Relaxed surfaces of TlGaSe2 (I4/mcm)

Miller indices refer to the conventional cell with roughly a = 8.0 Å, c = 6.4 Å. A slab's termination, or an adsorbate's site, needn't be the most stable one. Unless it was free, the lattice is the bulk crystal's, which may come from another functional.

A (110) slab (6 Ga, 12 Se and 6 Tl atoms), relaxed in r2SCAN+rVV10 with the first 12 atoms held:
24
Lattice="6.4203 0 0 3.2102 5.6747 0 0 0 31.4241" pbc="T T F"
Se 6.42 2.837 11.868
Tl 1.605 0 12.875
Tl 4.815 0 12.875
Se 3.21 2.837 13.881
Se 6.42 1.006 15.712
Ga 1.605 2.837 15.712
Ga 4.815 2.837 15.712
Se 6.42 4.668 15.712
Se 3.21 2.837 17.543
Tl 1.605 0 18.549
Tl 4.815 0 18.549
Se 6.42 2.837 19.556
Tl 4.815 0 7.557
Se 6.42 2.837 8.2
Se 3.246 1.014 10.029
Ga 1.588 2.797 10.021
Ga 4.832 2.878 10.021
Se 3.174 4.66 10.029
Se 3.246 1.014 21.395
Ga 1.588 2.797 21.403
Ga 4.832 2.878 21.403
Se 3.174 4.66 21.395
Se 6.42 2.837 23.224
Tl 4.815 0 23.867

A (110) slab (6 Ga, 12 Se and 6 Tl atoms), relaxed in r2SCAN+rVV10 with the first 11 atoms held:
24
Lattice="6.4203 0 0 3.2102 5.6747 0 0 0 30.4178" pbc="T T F"
Se 6.42 2.837 11.868
Tl 1.605 0 12.875
Tl 4.815 0 12.875
Se 3.21 2.837 13.881
Se 6.42 1.006 15.712
Ga 1.605 2.837 15.712
Ga 4.815 2.837 15.712
Se 6.42 4.668 15.712
Se 3.21 2.837 17.543
Tl 1.605 0 18.549
Tl 4.815 0 18.549
Tl 1.605 0 7.302
Tl 4.815 0 7.302
Se 6.42 2.837 8.162
Se 3.21 1.008 9.966
Se 3.21 4.667 9.966
Ga 4.829 2.837 10.053
Ga 8.012 2.837 10.053
Se 6.42 2.837 19.294
Se 3.21 1.012 21.199
Ga 4.825 2.837 21.201
Ga 8.015 2.837 21.201
Se 3.21 4.663 21.199
Se 6.42 2.837 22.96

A (100) slab (6 Ga, 12 Se and 6 Tl atoms), relaxed in r2SCAN+rVV10:
24
Lattice="6.4203 0 0 0 8.0253 0 0 0 25.0147" pbc="T T F"
Se 0 2.723 7.249
Se 3.21 5.302 7.249
Ga 1.605 4.013 8.492
Ga 4.815 4.013 8.492
Tl 1.605 0 8.615
Tl 4.815 0 8.615
Se 3.21 2.694 9.825
Se 0 5.331 9.825
Se 0 1.284 11.2
Se 3.21 6.742 11.2
Ga 1.605 0 12.507
Ga 4.815 0 12.507
Tl 1.605 4.013 12.507
Tl 4.815 4.013 12.507
Se 3.21 1.284 13.815
Se 0 6.742 13.815
Se 0 2.694 15.19
Se 3.21 5.331 15.19
Tl 1.605 0 16.4
Tl 4.815 0 16.4
Ga 1.605 4.013 16.523
Ga 4.815 4.013 16.523
Se 3.21 2.723 17.765
Se 0 5.302 17.765
